Relaxed structures: P42/mnm ZnF2(100) on I-42d CuBS2(103)

6 cells of ZnF2(100) on 2 of CuBS2(103), with [001] along [3-1-1]; the film is strained by +2.6% and −3.9% in the plane and +0.9% along its normal. The learned potential PET-MAD placed the film on the substrate, for up to three pairs of terminations. DFT then relaxed up to 6 Å on each side of the interface, with the rest of the substrate held and the rest of the film rigid, and the same atoms of each slab alone.

The strained slab of P42/mnm ZnF2(100) alone (96 F and 48 Zn atoms), relaxed in r2SCAN+rVV10:
144
Lattice="2.4872 8.7166 0 -9.9487 0 0 0 0 32" pbc="T T F"
F -4.813 0.416 6.684
F -9.373 1.87 6.685
F -3.983 3.32 6.688
F -8.543 4.776 6.686
F -3.154 6.228 6.687
F -7.714 7.681 6.684
Zn -0.39 0.581 7.711
Zn -4.951 2.033 7.711
Zn 0.438 3.487 7.711
Zn -4.121 4.938 7.712
Zn 1.268 6.393 7.712
Zn -3.292 7.845 7.712
F -6.401 0.893 8.598
F -1.013 2.346 8.597
F -5.571 3.797 8.598
F -0.183 5.252 8.597
F -4.742 6.703 8.598
F 0.647 8.159 8.598
F -9.041 0.141 9.183
F -3.65 1.594 9.179
F -8.209 3.046 9.179
F -2.821 4.497 9.18
F -7.38 5.952 9.18
F -1.993 7.404 9.182
Zn -7.679 1.31 10.092
Zn -2.289 2.763 10.092
Zn -6.849 4.216 10.092
Zn -1.461 5.668 10.092
Zn -6.02 7.122 10.092
Zn -0.632 8.574 10.092
F -1.786 1.034 11.025
F -6.348 2.487 11.024
F -0.96 3.941 11.026
F -5.516 5.393 11.024
F -0.13 6.846 11.026
F -4.69 8.3 11.026
F -4.488 0.31 11.518
F -9.047 1.762 11.518
F -3.658 3.215 11.518
F -8.218 4.668 11.517
F -2.831 6.12 11.517
F -7.391 7.574 11.516
Zn -0.418 0.583 12.457
Zn -4.978 2.035 12.457
Zn 0.411 3.488 12.457
Zn -4.149 4.941 12.457
Zn 1.24 6.394 12.457
Zn -3.32 7.846 12.457
F -6.283 0.855 13.414
F -0.895 2.308 13.414
F -5.454 3.76 13.414
F -0.066 5.213 13.414
F -4.625 6.666 13.414
F 0.764 8.119 13.414
F -8.976 0.13 13.863
F -3.587 1.582 13.863
F -8.147 3.035 13.863
F -2.758 4.488 13.863
F -7.318 5.941 13.863
F -1.929 7.393 13.863
Zn -7.672 1.31 14.821
Zn -2.283 2.763 14.821
Zn -6.843 4.215 14.821
Zn -1.454 5.668 14.821
Zn -6.014 7.121 14.821
Zn -0.625 8.573 14.821
F -1.807 1.035 15.778
F -6.367 2.488 15.778
F -0.978 3.941 15.778
F -5.538 5.393 15.778
F -0.149 6.846 15.778
F -4.709 8.299 15.778
F -4.503 0.309 16.226
F -9.063 1.761 16.226
F -3.674 3.214 16.226
F -8.234 4.667 16.226
F -2.845 6.12 16.226
F -7.405 7.572 16.226
Zn -0.418 0.583 17.184
Zn -4.978 2.035 17.184
Zn 0.411 3.488 17.184
Zn -4.149 4.941 17.184
Zn 1.24 6.394 17.184
Zn -3.32 7.846 17.184
F -6.283 0.855 18.141
F -0.895 2.308 18.141
F -5.454 3.76 18.141
F -0.066 5.213 18.141
F -4.625 6.666 18.141
F 0.764 8.119 18.141
F -8.976 0.13 18.59
F -3.587 1.582 18.59
F -8.147 3.035 18.59
F -2.758 4.488 18.59
F -7.318 5.941 18.59
F -1.929 7.393 18.59
Zn -7.672 1.31 19.548
Zn -2.283 2.763 19.548
Zn -6.843 4.215 19.548
Zn -1.454 5.668 19.548
Zn -6.014 7.121 19.548
Zn -0.625 8.573 19.548
F -1.792 1.036 20.487
F -6.352 2.488 20.487
F -0.963 3.941 20.487
F -5.523 5.394 20.487
F -0.134 6.847 20.487
F -4.694 8.299 20.487
F -4.482 0.311 20.975
F -9.042 1.764 20.975
F -3.653 3.217 20.975
F -8.213 4.669 20.975
F -2.824 6.122 20.975
F -7.384 7.575 20.975
Zn -0.422 0.585 21.91
Zn -4.982 2.038 21.91
Zn 0.407 3.491 21.91
Zn -4.153 4.944 21.91
Zn 1.236 6.396 21.91
Zn -3.324 7.849 21.91
F -6.347 0.87 22.82
F -0.958 2.322 22.82
F -5.518 3.775 22.82
F -0.129 5.228 22.82
F -4.689 6.681 22.82
F 0.7 8.133 22.82
F -9.096 0.168 23.401
F -3.707 1.621 23.401
F -8.267 3.073 23.401
F -2.878 4.526 23.401
F -7.438 5.979 23.401
F -2.049 7.432 23.401
Zn -7.645 1.308 24.289
Zn -2.257 2.761 24.289
Zn -6.816 4.214 24.289
Zn -1.427 5.667 24.289
Zn -5.987 7.119 24.289
Zn -0.598 8.572 24.289
F -2.12 1.144 25.316
F -6.68 2.597 25.316
F -1.291 4.049 25.316
F -5.851 5.502 25.316
F -0.462 6.955 25.316
F -5.022 8.408 25.316

The interface (28 B, 28 Cu, 96 F, 56 S and 48 Zn atoms), relaxed in r2SCAN+rVV10:
256
Lattice="2.4872 8.7166 0 -9.9487 0 0 0 0 51.2" pbc="T T F"
S -8.731 3.011 6.775
S -3.757 3.011 6.775
S -8.998 0.048 7.578
S -4.024 0.048 7.578
B -4.559 1.846 7.786
B 0.415 1.846 7.786
Cu -7.577 3.895 8.501
Cu -2.603 3.895 8.501
S -6.23 5.816 8.487
S -1.256 5.816 8.487
B -7.226 7.382 8.605
B -2.251 7.382 8.605
S -5.928 2.274 9.019
S -0.954 2.274 9.019
Cu -7.52 0.672 9.261
Cu -2.546 0.672 9.261
S -3.83 7.501 9.496
S 1.145 7.501 9.496
B -4.988 5.953 9.97
B -0.013 5.953 9.97
S -3.972 4.37 10.269
S 1.003 4.37 10.269
B -5.004 2.75 10.632
B -0.03 2.75 10.632
S -8.719 1.325 11.065
S -3.744 1.325 11.065
Cu -7.455 8.133 11.196
Cu -2.481 8.133 11.196
S -5.955 6.484 11.577
S -0.981 6.484 11.577
Cu -7.478 4.859 11.897
Cu -2.504 4.859 11.897
S -6.228 2.995 12.097
S -1.254 2.995 12.097
B -7.462 1.566 12.533
B -2.487 1.566 12.533
S -3.994 8.635 12.854
S 0.981 8.635 12.854
B -4.974 6.988 13.176
B 0 6.988 13.176
S -3.731 5.566 13.633
S 1.244 5.566 13.633
Cu -4.974 3.695 13.819
Cu 0 3.695 13.819
S -8.442 2.048 14.14
S -3.468 2.048 14.14
Cu -4.974 0.401 14.462
Cu 0 0.401 14.462
S -6.218 7.245 14.647
S -1.244 7.245 14.647
B -7.462 5.824 15.104
B -2.487 5.824 15.104
S -6.481 4.177 15.426
S -1.506 4.177 15.426
B -7.462 2.53 15.747
B -2.487 2.53 15.747
S -6.218 1.108 16.205
S -1.244 1.108 16.205
Cu -4.974 7.953 16.39
Cu 0 7.953 16.39
S -3.468 6.306 16.712
S 1.506 6.306 16.712
Cu -4.974 4.659 17.033
Cu 0 4.659 17.033
S -8.705 2.787 17.219
S -3.731 2.787 17.219
B -4.974 1.365 17.676
B 0 1.365 17.676
S -6.481 8.435 17.997
S -1.507 8.435 17.997
B -7.462 6.788 18.319
B -2.487 6.788 18.319
S -6.218 5.366 18.776
S -1.244 5.366 18.776
Cu -7.462 3.494 18.962
Cu -2.487 3.494 18.962
S -5.95 1.858 19.296
S -0.976 1.855 19.301
Cu -7.454 0.206 19.598
Cu -2.478 0.201 19.599
S -3.725 7.048 19.793
S 1.253 7.044 19.799
B -4.976 5.614 20.228
B 0.001 5.608 20.225
S -3.973 3.989 20.582
S 1.001 3.982 20.588
B -0.001 2.345 20.926
B -4.973 2.352 20.916
S -8.684 0.916 21.348
S -3.714 0.924 21.341
Cu -2.443 7.755 21.532
Cu -7.436 7.758 21.559
S -5.902 6.112 21.866
S -0.93 6.105 21.857
Cu -7.52 4.459 22.315
Cu -2.554 4.457 22.312
S -6.196 2.617 22.418
S -1.239 2.611 22.435
B -7.453 1.171 22.829
B -2.535 1.177 22.853
B -4.531 6.508 23.086
B 0.426 6.498 23.091
S 1.015 8.248 23.18
S -3.909 8.251 23.165
Cu 0.3 3.335 23.928
Cu -4.708 3.357 23.959
S -3.658 5.322 24.095
S 1.306 5.319 24.093
S -8.323 1.61 24.485
S -3.377 1.627 24.525
Cu -0.103 0.365 24.618
Cu -4.988 0.201 24.776
F -5.926 6.092 25.632
F -0.607 7.152 25.584
F -1 4.098 25.692
F -5.939 3.097 25.846
F -3.991 8.491 26.163
F -1.165 0.967 26.265
Zn -7.184 1.676 26.562
Zn -2.012 2.79 26.627
Zn -2.872 0.014 26.729
Zn -6.571 4.669 26.807
Zn -1.258 5.786 26.752
Zn -5.623 7.518 26.83
F -7.968 3.39 27.479
F -8.707 0.501 27.559
F -3.424 1.802 27.592
F -2.653 4.676 27.556
F -1.74 7.601 27.735
F -7.099 6.33 27.78
F 0.175 5.469 28.111
F -6.093 1.238 28.223
F -0.717 2.62 28.212
F -5.257 4.107 28.243
F -4.404 6.915 28.263
F 0.884 8.331 28.293
Zn -0.176 0.849 29.025
Zn -4.714 2.34 29.101
Zn 0.692 3.734 29.056
Zn -3.84 5.202 29.139
Zn -3.064 8.161 29.102
Zn 1.488 6.649 29.177
F -4.21 0.603 30.035
F -8.755 2.014 29.981
F -3.365 3.468 30.027
F -7.95 4.899 30.026
F -2.544 6.396 30.05
F -7.101 7.888 30.038
F -1.513 1.305 30.524
F -0.686 4.217 30.51
F -4.411 8.573 30.532
F -6.069 2.763 30.55
F -5.241 5.662 30.553
F 0.152 7.101 30.574
Zn -2.84 0.127 31.461
Zn -7.4 1.58 31.461
Zn -2.011 3.033 31.461
Zn -6.571 4.486 31.461
Zn -1.182 5.938 31.461
Zn -5.742 7.391 31.461
F -8.705 0.4 32.418
F -3.317 1.853 32.418
F -7.876 3.305 32.418
F -2.487 4.758 32.418
F -7.047 6.211 32.418
F -1.658 7.664 32.418
F -6.009 1.127 32.867
F -0.62 2.58 32.867
F -5.18 4.033 32.867
F 0.209 5.485 32.867
F -4.351 6.938 32.867
F 1.038 8.391 32.867
Zn -0.146 0.855 33.825
Zn -4.705 2.307 33.825
Zn 0.683 3.76 33.825
Zn -3.876 5.213 33.825
Zn 1.513 6.666 33.825
Zn -3.047 8.118 33.825
F -4.229 0.58 34.782
F -8.789 2.033 34.782
F -3.4 3.485 34.782
F -7.96 4.938 34.782
F -2.571 6.391 34.782
F -7.131 7.844 34.782
F -1.536 1.306 35.23
F -6.096 2.759 35.23
F -0.707 4.212 35.23
F -5.267 5.665 35.23
F 0.122 7.117 35.23
F -4.438 8.57 35.23
Zn -2.84 0.127 36.188
Zn -7.4 1.58 36.188
Zn -2.011 3.033 36.188
Zn -6.571 4.486 36.188
Zn -1.182 5.938 36.188
Zn -5.742 7.391 36.188
F -8.705 0.4 37.145
F -3.317 1.853 37.145
F -7.876 3.305 37.145
F -2.487 4.758 37.145
F -7.047 6.211 37.145
F -1.658 7.664 37.145
F -6.009 1.127 37.593
F -0.62 2.58 37.593
F -5.18 4.033 37.593
F 0.209 5.485 37.593
F -4.351 6.938 37.593
F 1.038 8.391 37.593
Zn -0.146 0.855 38.552
Zn -4.705 2.307 38.552
Zn 0.683 3.76 38.552
Zn -3.876 5.213 38.552
Zn 1.513 6.666 38.552
Zn -3.047 8.118 38.552
F -4.214 0.58 39.49
F -8.774 2.033 39.49
F -3.385 3.486 39.49
F -7.945 4.939 39.49
F -2.556 6.391 39.49
F -7.116 7.844 39.49
F -1.515 1.309 39.979
F -6.075 2.761 39.979
F -0.686 4.214 39.979
F -5.246 5.667 39.979
F 0.143 7.12 39.979
F -4.417 8.573 39.979
Zn -2.844 0.13 40.914
Zn -7.404 1.583 40.914
Zn -2.015 3.036 40.914
Zn -6.575 4.488 40.914
Zn -1.186 5.941 40.914
Zn -5.746 7.394 40.914
F -8.769 0.415 41.824
F -3.38 1.867 41.824
F -7.94 3.32 41.824
F -2.551 4.773 41.824
F -7.111 6.226 41.824
F -1.722 7.678 41.824
F -6.129 1.165 42.405
F -0.74 2.618 42.405
F -5.3 4.071 42.405
F 0.089 5.524 42.405
F -4.471 6.976 42.405
F 0.918 8.429 42.405
Zn -0.119 0.853 43.293
Zn -4.678 2.306 43.293
Zn 0.711 3.759 43.293
Zn -3.849 5.211 43.293
Zn 1.539 6.664 43.293
Zn -3.02 8.117 43.293
F -4.542 0.689 44.32
F -9.102 2.142 44.32
F -3.713 3.594 44.32
F -8.273 5.047 44.32
F -2.884 6.5 44.32
F -7.444 7.952 44.32
